Relaxed crystal structures

NiV(PO4)2 (P21/m), relaxed in r2SCAN+U:
{"group": "P2_1/m", "cell": {"a": 4.769, "b": 5.768, "c": 9.713, "beta": 88.18}, "sites": [["Ni", "2e", 0.0543, 0.25, 0.232], ["V", "2e", 0.4678, 0.25, 0.7285], ["P", "2e", 0.5907, 0.25, 0.4069], ["P", "2e", 0.8776, 0.25, 0.9073], ["O", "2e", 0.1918, 0.25, 0.8649], ["O", "2e", 0.2793, 0.25, 0.3969], ["O", "2e", 0.6572, 0.25, 0.5653], ["O", "2e", 0.8391, 0.25, 0.0596], ["O", "4f", 0.2766, 0.5464, 0.1671], ["O", "4f", 0.2586, 0.539, 0.6613]]}

NiTiO3 (R-3), relaxed in r2SCAN+U:
{"group": "R-3", "cell": {"a": 5.042, "c": 13.798}, "sites": [["Ni", "6c", 0, 0, 0.3504], ["Ti", "6c", 0, 0, 0.144], ["O", "18f", 0.3142, 0.0157, 0.2467]]}

Bi2NiTiO6 (R3), relaxed in r2SCAN+U:
{"group": "R3", "cell": {"a": 5.577, "c": 13.893}, "sites": [["Bi", "3a", 0, 0, 0], ["Bi", "3a", 0, 0, 0.5062], ["Ni", "3a", 0, 0, 0.2222], ["Ti", "3a", 0, 0, 0.7256], ["O", "9b", 0.1025, 0.3621, 0.2909], ["O", "9b", 0.3281, 0.2268, 0.1224]]}

Bi2NiMnO6 (P21/c), relaxed in r2SCAN+U:
{"group": "P2_1/n", "cell": {"a": 5.359, "b": 5.623, "c": 7.698, "beta": 89.88}, "sites": [["Bi", "4e", 0.9926, 0.0553, 0.2426], ["Ni", "2c", 0, 0.5, 0], ["Mn", "2b", 0.5, 0, 0], ["O", "4e", 0.0854, 0.471, 0.2588], ["O", "4e", 0.6937, 0.2805, 0.0473], ["O", "4e", 0.204, 0.1888, 0.9661]]}

PbBiNiVO6 (R3), relaxed in r2SCAN+U:
{"group": "R3", "cell": {"a": 5.5, "c": 13.738}, "sites": [["Bi", "3a", 0, 0, 0], ["Pb", "3a", 0, 0, 0.4936], ["Ni", "3a", 0, 0, 0.229], ["V", "3a", 0, 0, 0.7256], ["O", "9b", 0.1041, 0.3576, 0.3027], ["O", "9b", 0.3389, 0.2121, 0.1267]]}

PbBiNiNbO6 (R3), relaxed in r2SCAN+U:
{"group": "R3", "cell": {"a": 5.643, "c": 14.085}, "sites": [["Bi", "3a", 0, 0, 0], ["Pb", "3a", 0, 0, 0.4872], ["Ni", "3a", 0, 0, 0.2213], ["Nb", "3a", 0, 0, 0.7162], ["O", "9b", 0.0978, 0.3517, 0.2952], ["O", "9b", 0.3245, 0.2117, 0.1213]]}

LuNiO3 (P21/c), relaxed in r2SCAN+U:
{"group": "P2_1/n", "cell": {"a": 5.107, "b": 5.482, "c": 7.347, "beta": 90.2}, "sites": [["Lu", "4e", 0.9777, 0.0776, 0.2506], ["Ni", "2b", 0.5, 0, 0], ["Ni", "2c", 0, 0.5, 0], ["O", "4e", 0.113, 0.4627, 0.2433], ["O", "4e", 0.6972, 0.313, 0.0541], ["O", "4e", 0.1817, 0.2029, 0.9422]]}

NiScO3 (P21/c), relaxed in r2SCAN+U:
{"group": "P2_1/n", "cell": {"a": 4.958, "b": 5.326, "c": 7.269, "beta": 90.37}, "sites": [["Sc", "4e", 0.9717, 0.0793, 0.2521], ["Ni", "2b", 0.5, 0, 0], ["Ni", "2c", 0, 0.5, 0], ["O", "4e", 0.1341, 0.4461, 0.2408], ["O", "4e", 0.6941, 0.316, 0.0638], ["O", "4e", 0.1777, 0.2008, 0.9292]]}

Ni3MnSc4O12 (P-1), relaxed in r2SCAN+U:
{"group": "P-1", "cell": {"a": 4.969, "b": 5.357, "c": 7.319, "alpha": 89.33, "beta": 91.17, "gamma": 90.37}, "sites": [["Sc", "2i", 0.9695, 0.0827, 0.2509], ["Sc", "2i", 0.5258, 0.5771, 0.2414], ["Ni", "1d", 0.5, 0, 0], ["Ni", "1g", 0, 0.5, 0.5], ["Ni", "1c", 0, 0.5, 0], ["Mn", "1f", 0.5, 0, 0.5], ["O", "2i", 0.1337, 0.4467, 0.2422], ["O", "2i", 0.3595, 0.9429, 0.2584], ["O", "2i", 0.6877, 0.3137, 0.0608], ["O", "2i", 0.8051, 0.8186, 0.435], ["O", "2i", 0.1936, 0.185, 0.9295], ["O", "2i", 0.3255, 0.7016, 0.577]]}

NiScO3 (R3), relaxed in r2SCAN+U:
{"group": "R3", "cell": {"a": 5.125, "c": 13.502}, "sites": [["Sc", "3a", 0, 0, 0.003], ["Sc", "3a", 0, 0, 0.4974], ["Ni", "3a", 0, 0, 0.2127], ["Ni", "3a", 0, 0, 0.7049], ["O", "9b", 0.0582, 0.3675, 0.283], ["O", "9b", 0.3284, 0.2857, 0.1118]]}

TlBiNiMnO6 (Pc), relaxed in r2SCAN:
{"group": "Pn", "cell": {"a": 5.347, "b": 5.478, "c": 7.653, "beta": 90}, "sites": [["Bi", "2a", 0.992, 0.7952, 0.245], ["Tl", "2a", 0.018, 0.7017, 0.7454], ["Ni", "2a", 0.0039, 0.2513, -0.0044], ["Mn", "2a", 0.504, 0.7442, -0.0049], ["O", "2a", 0.109, 0.2285, 0.2547], ["O", "2a", 0.9144, 0.2926, 0.7363], ["O", "2a", 0.6891, 0.04, 0.0475], ["O", "2a", 0.3074, 0.4663, 0.9423], ["O", "2a", 0.2103, 0.9398, 0.9448], ["O", "2a", 0.7867, 0.5463, 0.0454]]}

TlBiNiMnO6 (Pc), relaxed in r2SCAN+U:
{"group": "Pn", "cell": {"a": 5.355, "b": 5.497, "c": 7.675, "beta": 90.01}, "sites": [["Bi", "2a", 0.992, 0.7952, 0.245], ["Tl", "2a", 0.0191, 0.7006, 0.7453], ["Ni", "2a", 0.0042, 0.2511, 0.9955], ["Mn", "2a", 0.5043, 0.7445, 0.9946], ["O", "2a", 0.1116, 0.2274, 0.255], ["O", "2a", 0.9128, 0.2946, 0.7352], ["O", "2a", 0.6872, 0.041, 0.0477], ["O", "2a", 0.309, 0.4665, 0.9404], ["O", "2a", 0.2104, 0.9387, 0.9433], ["O", "2a", 0.7872, 0.5477, 0.0461]]}

TlBiNiMnO6 (P-1), relaxed in r2SCAN+U:
{"group": "P-1", "cell": {"a": 5.38, "b": 5.458, "c": 7.698, "alpha": 89.92, "beta": 90.19, "gamma": 89.32}, "sites": [["Bi", "2i", 0.9869, 0.0469, 0.2488], ["Tl", "2i", 0.5069, 0.5419, 0.2509], ["Ni", "1c", 0, 0.5, 0], ["Ni", "1f", 0.5, 0, 0.5], ["Mn", "1d", 0.5, 0, 0], ["Mn", "1g", 0, 0.5, 0.5], ["O", "2i", 0.0995, 0.4863, 0.2596], ["O", "2i", 0.4212, 0.9416, 0.2402], ["O", "2i", 0.6876, 0.2893, 0.0611], ["O", "2i", 0.8127, 0.7916, 0.4601], ["O", "2i", 0.2046, 0.1895, 0.9674], ["O", "2i", 0.288, 0.6921, 0.5592]]}
